Relaxed structures from a DFT study of these cases:
- the vacancy left by removing a top Ga atom (originally bonded to 3 F and 2 O) and 3 F on fluorinated β-Ga2O3(010), with 11.6 F per nm²
- the reaction Ga* + F* + Hacac(g) → Ga(acac)* + HF(g) at a top Ga atom (originally bonded to 3 F and 2 O) on fluorinated β-Ga2O3(010), with 11.6 F per nm²
- the reaction Ga* + F* + Sn(acac)2(g) → Ga(acac)* + SnF(acac)(g) at a top Ga atom (originally bonded to 3 F and 2 O) on fluorinated β-Ga2O3(010), with 11.6 F per nm²
- the reaction Ga* + 3 F* + Sn(acac)2(g) → Ga vacancy + GaF2(acac)(g) + SnF(acac)(g) at a top Ga atom (originally bonded to 3 F and 2 O) on fluorinated β-Ga2O3(010), with 11.6 F per nm²
- a top Ga atom (originally bonded to 3 F and 2 O) carrying 1 acac (the surface has 1 F fewer) on fluorinated β-Ga2O3(010), with 11.6 F per nm²
- the reaction Ga* + 3 F* + Hacac(g) → Ga vacancy + GaF2(acac)(g) + HF(g) at a top Ga atom (originally bonded to 3 F and 2 O) on fluorinated β-Ga2O3(010), with 11.6 F per nm²
- the reaction Ga(acac)* + 2 F* → Ga vacancy + GaF2(acac)(g) at a top Ga atom (originally bonded to 3 F and 2 O) on fluorinated β-Ga2O3(010), with 11.6 F per nm²
- the reaction Ga* + 3 F* → Ga vacancy + GaF3(g) at a top Ga atom (originally bonded to 3 F and 2 O) on fluorinated β-Ga2O3(010), with 11.6 F per nm²

They can include metastable forms and reference structures, such as a clean host or a free molecule. Learned potentials proposed many of the starting structures, and made any amorphous part.

A slab (C5F31Ga48H7O58), relaxed in r2SCAN+rVV10 with the first 48 atoms held:
149
Lattice="11.595 0 0 -2.9132 11.8541 0 0 0 30" pbc="T T F"
F 0.421 1.846 6.002
F 6.207 1.847 6.006
F 2.45 10.017 6.001
F 8.243 10.016 6
F 1.438 5.93 6.186
F 7.235 5.929 6.186
F 4.337 5.929 6.371
F 10.134 5.93 6.371
Ga 0.072 5.023 7.224
Ga 5.868 5.022 7.224
Ga 2.802 6.839 7.224
Ga 8.6 6.838 7.224
F 1.545 0.019 7.572
F 7.342 0.02 7.572
Ga 1.18 1.976 7.566
Ga 6.975 1.976 7.567
O 1.456 3.825 7.609
F 4.438 3.794 7.647
O 7.253 3.825 7.608
F 10.237 3.793 7.646
O 1.418 8.035 7.608
O 7.216 8.034 7.609
F -1.565 8.067 7.646
F 4.232 8.066 7.645
Ga 1.692 9.885 7.566
Ga 7.489 9.884 7.566
F 1.327 11.842 7.574
F 7.126 11.844 7.573
O 0.003 5.939 8.832
O 2.871 5.923 8.832
O 5.801 5.938 8.832
O 8.669 5.922 8.832
O 2.711 2.022 8.922
O 8.508 2.022 8.923
Ga 2.882 4.02 8.894
Ga 8.68 4.019 8.893
Ga -0.009 7.841 8.893
Ga 5.79 7.84 8.894
O 0.161 9.838 8.921
O 5.959 9.839 8.92
Ga 4.268 1.071 9.055
Ga 10.066 1.071 9.054
O 0.104 1.823 9.086
O 5.9 1.823 9.087
O 2.77 10.037 9.085
O 8.567 10.038 9.085
Ga -1.396 10.79 9.053
Ga 4.402 10.79 9.053
Ga -0.033 4.848 10.319
Ga 5.763 4.848 10.323
Ga 2.907 7.013 10.317
Ga 8.715 7.014 10.318
O 4.155 3.975 10.387
O 9.954 3.972 10.377
O -1.281 7.903 10.375
O 4.515 7.889 10.375
O 7.335 3.848 10.468
O 1.54 3.853 10.469
O 1.341 8.023 10.47
O 7.132 8.002 10.465
O 4.266 0.079 10.615
O 10.064 0.054 10.584
Ga 1.351 1.86 10.555
Ga 7.13 1.854 10.56
Ga 1.531 10.021 10.569
Ga 7.329 9.997 10.558
O -1.396 11.801 10.583
O 4.414 11.797 10.584
O 0.058 5.889 11.847
Ga 2.985 4.079 11.908
Ga 8.775 4.078 11.89
O 5.848 5.852 11.879
O 2.817 5.994 11.86
O 8.604 5.991 11.856
Ga -0.1 7.805 11.894
Ga 5.696 7.771 11.884
O 2.792 2.089 11.978
O 8.591 2.086 11.974
O 0.09 9.791 11.988
O 5.891 9.764 11.98
Ga 10.158 1.078 12.12
O 0.162 1.97 12.065
O 5.966 1.958 12.075
O 2.693 9.927 12.093
O 8.506 9.872 12.07
Ga -1.493 10.767 12.115
Ga 4.319 10.767 12.12
Ga 4.36 1.072 12.2
O 10.004 4.136 13.385
Ga 5.832 4.83 13.407
Ga 0.032 4.897 13.383
Ga 2.822 7.038 13.37
Ga 8.623 6.99 13.393
O -1.339 7.734 13.377
O 4.468 7.757 13.36
Ga 1.431 1.898 13.53
Ga 7.26 1.889 13.54
O 1.58 3.94 13.503
O 7.414 3.919 13.519
O 4.179 4.123 13.457
O 7.065 7.936 13.531
O 1.258 7.963 13.518
Ga 7.239 9.939 13.553
Ga 1.441 9.995 13.6
O 4.394 11.843 13.605
O 7.231 11.839 13.605
O -1.468 11.853 13.597
O 4.349 0.045 13.748
F 5.772 2.148 14.745
O 2.821 2.111 14.784
O 8.69 2.099 14.822
F -0.117 2.159 14.799
O 0.002 9.749 14.842
F 3.008 9.671 14.78
F 8.79 9.709 14.808
Ga 2.972 3.95 14.898
Ga 8.903 3.956 14.881
F 0.11 5.938 14.889
F 5.88 5.913 14.897
F 8.586 5.935 14.888
F 2.845 5.984 14.859
Ga -0.249 7.907 14.882
Ga 5.554 7.889 14.867
O 5.831 9.733 14.861
Ga 10.078 0.906 15.21
Ga 4.456 10.931 15.219
Ga -1.38 10.957 15.212
Ga 4.252 1.014 15.4
F 11.588 0.008 16.066
F 3.07 11.77 16.121
F -0.113 11.84 16.282
F 5.863 11.851 16.269
F -0.898 7.744 16.497
F 4.874 7.719 16.478
F 9.404 4.095 16.551
O 2.78 4.27 16.694
H 7.117 2.104 16.924
O 4.378 2.051 16.952
C 5.22 2.837 17.514
C 3.596 4.713 17.598
H 3.188 6.772 17.656
C 6.584 2.34 17.848
C 4.824 4.126 17.899
C 3.116 5.913 18.33
H 6.507 1.401 18.399
H 7.162 3.069 18.41
H 5.482 4.674 18.558
H 2.062 5.779 18.578
H 3.699 6.118 19.224

A slab (C5F31Ga48H7O58), relaxed in r2SCAN+rVV10 with the first 48 atoms held:
149
Lattice="11.595 0 0 -2.9132 11.8541 0 0 0 30" pbc="T T F"
F 0.421 1.846 6.002
F 6.207 1.847 6.006
F 2.45 10.017 6.001
F 8.243 10.016 6
F 1.438 5.93 6.186
F 7.235 5.929 6.186
F 4.337 5.929 6.371
F 10.134 5.93 6.371
Ga 0.072 5.023 7.224
Ga 5.868 5.022 7.224
Ga 2.802 6.839 7.224
Ga 8.6 6.838 7.224
F 1.545 0.019 7.572
F 7.342 0.02 7.572
Ga 1.18 1.976 7.566
Ga 6.975 1.976 7.567
O 1.456 3.825 7.609
F 4.438 3.794 7.647
O 7.253 3.825 7.608
F 10.237 3.793 7.646
O 1.418 8.035 7.608
O 7.216 8.034 7.609
F -1.565 8.067 7.646
F 4.232 8.066 7.645
Ga 1.692 9.885 7.566
Ga 7.489 9.884 7.566
F 1.327 11.842 7.574
F 7.126 11.844 7.573
O 0.003 5.939 8.832
O 2.871 5.923 8.832
O 5.801 5.938 8.832
O 8.669 5.922 8.832
O 2.711 2.022 8.922
O 8.508 2.022 8.923
Ga 2.882 4.02 8.894
Ga 8.68 4.019 8.893
Ga -0.009 7.841 8.893
Ga 5.79 7.84 8.894
O 0.161 9.838 8.921
O 5.959 9.839 8.92
Ga 4.268 1.071 9.055
Ga 10.066 1.071 9.054
O 0.104 1.823 9.086
O 5.9 1.823 9.087
O 2.77 10.037 9.085
O 8.567 10.038 9.085
Ga -1.396 10.79 9.053
Ga 4.402 10.79 9.053
Ga -0.034 4.848 10.32
Ga 5.761 4.847 10.322
Ga 2.906 7.014 10.317
Ga 8.713 7.013 10.318
O 4.154 3.971 10.385
O 9.955 3.971 10.375
O -1.283 7.903 10.374
O 4.515 7.889 10.375
O 1.54 3.85 10.472
O 7.334 3.846 10.467
O 1.339 8.024 10.469
O 7.133 8.004 10.466
O 4.264 0.079 10.614
O 10.066 0.055 10.584
Ga 1.348 1.862 10.559
Ga 7.132 1.854 10.561
Ga 1.529 10.021 10.565
Ga 7.328 9.998 10.557
O -1.395 11.803 10.582
O 4.414 11.797 10.583
Ga 2.987 4.078 11.909
Ga 8.773 4.076 11.888
O 0.057 5.886 11.85
O 5.852 5.852 11.875
O 2.813 5.993 11.856
O 8.606 5.989 11.855
Ga -0.103 7.803 11.891
Ga 5.694 7.769 11.887
O 2.793 2.086 11.993
O 8.59 2.084 11.974
O 0.087 9.794 11.987
O 5.887 9.765 11.976
Ga 10.161 1.081 12.12
O 0.17 1.963 12.074
O 5.967 1.953 12.078
O 2.692 9.932 12.087
O 8.505 9.881 12.075
Ga -1.492 10.775 12.115
Ga 4.318 10.773 12.122
Ga 4.361 1.071 12.196
O 4.183 4.128 13.441
O 10.008 4.127 13.372
Ga 5.835 4.834 13.408
Ga 0.038 4.882 13.381
Ga 2.819 7.03 13.371
Ga 8.618 6.989 13.391
O -1.347 7.746 13.375
O 4.465 7.747 13.363
Ga 7.255 1.892 13.548
O 1.587 3.932 13.512
O 7.414 3.918 13.519
O 7.062 7.936 13.525
O 1.252 7.959 13.503
Ga 7.222 9.939 13.543
O 1.451 0 13.611
Ga 1.442 1.91 13.55
Ga 1.446 9.989 13.591
O 4.388 11.844 13.61
O 7.227 11.839 13.603
O 4.335 0.042 13.75
F 5.752 2.139 14.748
O 2.826 2.12 14.834
O 8.678 2.106 14.826
F -0.116 2.156 14.796
O 0.01 9.745 14.84
F 3.003 9.661 14.758
F 8.777 9.694 14.829
Ga 3.01 3.985 14.912
Ga 8.917 3.956 14.878
F 0.08 5.938 14.883
F 5.885 5.919 14.893
F 8.587 5.931 14.887
F 2.777 5.986 14.859
Ga -0.237 7.895 14.866
Ga 5.543 7.882 14.879
O 5.829 9.729 14.851
Ga 10.056 0.915 15.203
Ga -1.406 10.919 15.194
Ga 4.461 10.922 15.222
Ga 4.268 1.028 15.377
F 11.542 0.014 16.064
F 3.084 11.727 16.134
F 5.863 11.845 16.267
O -0.164 11.804 16.408
F 9.561 4.098 16.497
F -0.88 7.774 16.497
F 4.879 7.75 16.49
F 3.219 4.234 16.629
O 4.624 1.881 17.02
H -0.878 9.622 17.703
C -0.225 11.646 17.72
H -2.166 10.818 17.946
C 4.241 1.657 18.202
C -1.129 10.569 18.197
C 3.395 0.591 18.583
H 4.35 3.61 18.933
C 4.738 2.627 19.215
H 5.826 2.688 19.156
H -1.063 10.433 19.273
H 3.243 0.426 19.639
H 4.426 2.378 20.226

A slab (C5F31Ga48H7O58), relaxed in r2SCAN+rVV10 with the first 48 atoms held:
149
Lattice="11.595 0 0 -2.9132 11.8541 0 0 0 30" pbc="T T F"
F 0.421 1.846 6.002
F 6.207 1.847 6.006
F 2.45 10.017 6.001
F 8.243 10.016 6
F 1.438 5.93 6.186
F 7.235 5.929 6.186
F 4.337 5.929 6.371
F 10.134 5.93 6.371
Ga 0.072 5.023 7.224
Ga 5.868 5.022 7.224
Ga 2.802 6.839 7.224
Ga 8.6 6.838 7.224
F 1.545 0.019 7.572
F 7.342 0.02 7.572
Ga 1.18 1.976 7.566
Ga 6.975 1.976 7.567
O 1.456 3.825 7.609
F 4.438 3.794 7.647
O 7.253 3.825 7.608
F 10.237 3.793 7.646
O 1.418 8.035 7.608
O 7.216 8.034 7.609
F -1.565 8.067 7.646
F 4.232 8.066 7.645
Ga 1.692 9.885 7.566
Ga 7.489 9.884 7.566
F 1.327 11.842 7.574
F 7.126 11.844 7.573
O 0.003 5.939 8.832
O 2.871 5.923 8.832
O 5.801 5.938 8.832
O 8.669 5.922 8.832
O 2.711 2.022 8.922
O 8.508 2.022 8.923
Ga 2.882 4.02 8.894
Ga 8.68 4.019 8.893
Ga -0.009 7.841 8.893
Ga 5.79 7.84 8.894
O 0.161 9.838 8.921
O 5.959 9.839 8.92
Ga 4.268 1.071 9.055
Ga 10.066 1.071 9.054
O 0.104 1.823 9.086
O 5.9 1.823 9.087
O 2.77 10.037 9.085
O 8.567 10.038 9.085
Ga -1.396 10.79 9.053
Ga 4.402 10.79 9.053
Ga -0.033 4.847 10.316
Ga 5.756 4.847 10.319
Ga 2.908 7.013 10.32
Ga 8.707 7.013 10.322
O 4.156 3.958 10.375
O 9.954 3.971 10.375
O -1.281 7.89 10.384
O 4.515 7.89 10.375
O 1.534 3.837 10.469
O 7.335 3.857 10.467
O 1.334 8.011 10.471
O 7.136 8.015 10.466
O 4.268 0.057 10.583
O 10.055 0.062 10.584
Ga 1.345 1.84 10.565
Ga 7.141 1.862 10.557
Ga 1.526 9.998 10.559
Ga 7.338 10.007 10.561
O -1.39 11.781 10.613
O 4.403 11.805 10.583
Ga 2.977 4.057 11.892
Ga 8.775 4.092 11.886
O 0.061 5.869 11.856
O 5.862 5.871 11.855
O 2.817 5.974 11.85
O 8.617 6.009 11.875
Ga -0.114 7.783 11.909
Ga 5.696 7.785 11.889
O 2.787 2.066 11.987
O 8.582 2.095 11.977
O 0.081 9.775 11.993
O 5.879 9.777 11.974
Ga 4.367 1.085 12.116
Ga 10.151 1.087 12.122
O 0.182 1.928 12.087
O 5.964 1.98 12.075
O 2.704 9.898 12.074
O 8.503 9.907 12.078
Ga 4.309 10.78 12.119
Ga -1.487 10.79 12.196
O 4.221 4.115 13.375
O 10.004 4.113 13.362
Ga 0.055 4.831 13.37
Ga 5.851 4.872 13.391
Ga 2.836 6.978 13.382
Ga 8.634 7.026 13.408
O -1.309 7.733 13.442
O 4.461 7.734 13.372
Ga 7.247 1.922 13.543
O 1.622 3.902 13.503
O 7.407 3.924 13.526
O 1.287 7.928 13.512
O 7.055 7.943 13.518
Ga 7.215 9.969 13.548
O 4.336 0.006 13.612
O 7.243 0.021 13.603
O 10.082 0.016 13.61
Ga 1.428 1.872 13.591
Ga 1.433 9.951 13.551
O -1.461 11.819 13.75
F 8.716 9.722 14.748
O 2.863 2.116 14.841
F -0.129 2.2 14.759
F 5.692 2.166 14.831
O 0.049 9.741 14.835
F 2.989 9.704 14.796
O 5.791 9.754 14.826
O 8.64 2.131 14.852
Ga 3.111 3.966 14.866
Ga 8.927 3.978 14.879
F 0.096 5.874 14.858
F 2.794 5.922 14.884
F 5.881 5.931 14.888
F 8.584 5.941 14.894
Ga -0.134 7.875 14.912
Ga 5.55 7.905 14.878
Ga 4.28 0.941 15.195
Ga 10.009 0.938 15.222
Ga 4.413 10.946 15.203
Ga -1.393 10.833 15.377
F 11.386 0.133 16.134
F 2.928 11.845 16.064
F 8.607 0.015 16.267
O 3.038 0.057 16.408
F 3.756 4.085 16.497
F 9.594 4.111 16.489
F 4.906 7.764 16.497
F -0.336 7.627 16.63
O -1.749 9.976 17.017
C 3.102 0.209 17.721
H 3.739 2.237 17.718
H 5.039 1.051 17.935
C 4.003 1.287 18.2
C -1.36 10.193 18.199
C -0.513 11.258 18.582
H -1.454 8.238 18.924
H 8.657 9.147 19.148
C -1.85 9.217 19.209
H 3.946 1.412 19.278
H -0.359 11.418 19.638
H -1.541 9.465 20.221

A slab (C5F31Ga48H7O58), relaxed in r2SCAN+rVV10 with the first 48 atoms held:
149
Lattice="11.595 0 0 -2.9132 11.8541 0 0 0 30" pbc="T T F"
F 0.421 1.846 6.002
F 6.207 1.847 6.006
F 2.45 10.017 6.001
F 8.243 10.016 6
F 1.438 5.93 6.186
F 7.235 5.929 6.186
F 4.337 5.929 6.371
F 10.134 5.93 6.371
Ga 0.072 5.023 7.224
Ga 5.868 5.022 7.224
Ga 2.802 6.839 7.224
Ga 8.6 6.838 7.224
F 1.545 0.019 7.572
F 7.342 0.02 7.572
Ga 1.18 1.976 7.566
Ga 6.975 1.976 7.567
O 1.456 3.825 7.609
F 4.438 3.794 7.647
O 7.253 3.825 7.608
F 10.237 3.793 7.646
O 1.418 8.035 7.608
O 7.216 8.034 7.609
F -1.565 8.067 7.646
F 4.232 8.066 7.645
Ga 1.692 9.885 7.566
Ga 7.489 9.884 7.566
F 1.327 11.842 7.574
F 7.126 11.844 7.573
O 0.003 5.939 8.832
O 2.871 5.923 8.832
O 5.801 5.938 8.832
O 8.669 5.922 8.832
O 2.711 2.022 8.922
O 8.508 2.022 8.923
Ga 2.882 4.02 8.894
Ga 8.68 4.019 8.893
Ga -0.009 7.841 8.893
Ga 5.79 7.84 8.894
O 0.161 9.838 8.921
O 5.959 9.839 8.92
Ga 4.268 1.071 9.055
Ga 10.066 1.071 9.054
O 0.104 1.823 9.086
O 5.9 1.823 9.087
O 2.77 10.037 9.085
O 8.567 10.038 9.085
Ga -1.396 10.79 9.053
Ga 4.402 10.79 9.053
Ga -0.044 4.849 10.32
Ga 5.764 4.842 10.312
Ga 2.91 7.017 10.319
Ga 8.707 7.014 10.318
O 4.155 3.968 10.374
O 9.954 3.956 10.373
O -1.283 7.896 10.373
O 4.517 7.891 10.384
O 7.33 3.833 10.469
O 1.537 3.858 10.466
O 1.341 8.023 10.471
O 7.131 8.009 10.469
O 4.258 0.068 10.593
O 10.065 0.052 10.578
Ga 7.142 1.837 10.567
Ga 1.344 1.862 10.555
Ga 1.542 10.012 10.568
Ga 7.323 9.996 10.556
O -1.394 11.806 10.582
O 4.406 11.778 10.614
O 0.066 5.885 11.85
O 8.617 5.969 11.843
Ga 2.972 4.094 11.88
Ga 8.774 4.052 11.891
O 5.855 5.86 11.852
O 2.818 6.012 11.872
Ga -0.104 7.799 11.889
Ga 5.687 7.775 11.908
O 2.78 2.093 11.986
O 8.585 2.059 11.985
O 0.084 9.787 11.982
O 5.879 9.772 11.991
Ga 4.352 1.089 12.138
Ga 10.163 1.077 12.113
O 5.983 1.919 12.095
O 0.16 1.981 12.063
O 2.699 9.925 12.097
O 8.508 9.89 12.067
Ga -1.49 10.785 12.119
Ga 4.314 10.791 12.199
O 4.203 4.102 13.356
O 10.022 4.12 13.366
Ga 5.856 4.807 13.356
Ga 0.047 4.892 13.388
Ga 2.832 7.041 13.397
Ga 8.637 6.963 13.378
O -1.338 7.736 13.37
O 4.485 7.738 13.435
Ga 1.422 1.931 13.542
O 1.601 3.94 13.51
O 7.428 3.892 13.499
O 7.085 7.908 13.495
O 1.259 7.963 13.53
Ga 7.236 9.937 13.537
O 1.437 0.026 13.603
Ga 7.237 1.869 13.596
Ga 1.418 9.984 13.574
O 7.216 11.847 13.598
O 4.286 0.037 13.652
O 4.334 11.812 13.763
O 8.669 2.114 14.843
F -0.114 2.165 14.801
F 5.675 2.184 14.764
F 5.902 5.849 14.843
O 5.879 9.695 14.831
F 8.778 9.69 14.8
O -0.02 9.771 14.834
F 2.915 9.778 14.8
O 2.797 2.165 14.872
Ga 3.103 4.01 14.857
Ga 8.935 3.956 14.875
F 0.086 5.947 14.886
F 8.591 5.914 14.883
F 2.776 5.956 14.883
Ga 5.664 7.838 14.907
Ga -0.256 7.919 14.881
Ga 10.069 0.922 15.197
Ga 4.145 0.977 15.241
Ga -1.432 10.944 15.203
Ga 4.5 10.812 15.367
F 11.568 0 16.059
F 2.694 0.033 16.284
F 8.838 0.034 16.287
O 5.441 0.235 16.393
F 9.631 4.09 16.474
F 3.803 4.153 16.458
F -0.922 7.775 16.49
F 5.373 7.566 16.603
O 4.204 10.071 17.05
H 5.001 2.635 17.512
C 5.535 0.582 17.654
H 3.67 1.561 17.923
C 4.735 1.75 18.098
C 4.086 10.538 18.225
C 3.412 11.73 18.537
H 4.876 1.971 19.153
H 4.38 8.666 19.152
H 5.776 9.713 19.174
C 4.69 9.701 19.298
H 6.339 0.209 19.564
H 4.429 10.045 20.295

A molecule (C5F2GaH7O2), relaxed in r2SCAN+rVV10:
17
C5F2GaH7O2
Ga -0.523 -0.748 -2.197
F -1.818 -1.878 -2.461
F 0.357 -0.199 -3.593
O 0.666 -1.433 -0.918
C 0.826 -0.905 0.241
C 1.81 -1.61 1.113
C 0.165 0.237 0.701
C -0.767 0.985 -0.022
C -1.404 2.19 0.584
O -1.154 0.723 -1.219
H 1.507 -2.654 1.217
H 1.9 -1.153 2.094
H 2.783 -1.613 0.618
H 0.397 0.572 1.701
H -1.23 3.049 -0.065
H -1.031 2.4 1.583
H -2.485 2.037 0.622
